Relaxed structures: P-3m1 SnSe2(0001) on Fm-3m Ar(111)

1 cell of SnSe2(0001) on 1 of Ar(111), with [2-1-10] along [10-1]; the film is strained by −4.5% and −4.5% in the plane and +4.4% along its normal. The learned potential PET-MAD placed the film on the substrate, for up to three pairs of terminations. DFT then relaxed up to 6 Å on each side of the interface, with the rest of the substrate held and the rest of the film rigid, and the same atoms of each slab alone.

The interface (7 Ar, 8 Se and 4 Sn atoms), relaxed in r2SCAN+rVV10:
19
Lattice="3.6603 0 0 -1.8302 3.1699 0 0 0 60.48" pbc="T T F"
Ar 1.796 3.157 7.935
Ar 1.788 1.038 11.023
Ar 0 2.113 14.163
Ar 0 0 17.151
Ar 1.83 1.057 20.14
Ar 0.883 2.567 23.341
Ar 0.861 0.401 26.372
Se 0.859 2.497 29.888
Sn 0.86 0.384 31.513
Se 2.69 1.44 33.143
Se 0.856 2.501 36.34
Sn 0.857 0.388 37.975
Se 2.689 1.444 39.608
Se 0.856 2.501 42.833
Sn 0.857 0.388 44.468
Se 2.689 1.444 46.101
Se 0.868 2.502 49.289
Sn 0.868 0.386 50.922
Se 2.699 1.443 52.546

The strained slab of P-3m1 SnSe2(0001) alone (8 Se and 4 Sn atoms), relaxed in r2SCAN+rVV10:
12
Lattice="3.6603 0 0 -1.8302 3.1699 0 0 0 35.84" pbc="T T F"
Se 0.856 2.498 6.598
Sn 0.857 0.384 8.226
Se 2.689 1.44 9.855
Se 0.856 2.501 13.042
Sn 0.857 0.388 14.676
Se 2.689 1.444 16.309
Se 0.856 2.501 19.535
Sn 0.857 0.388 21.17
Se 2.689 1.444 22.803
Se 0.868 2.502 25.991
Sn 0.868 0.386 27.624
Se 2.699 1.443 29.247
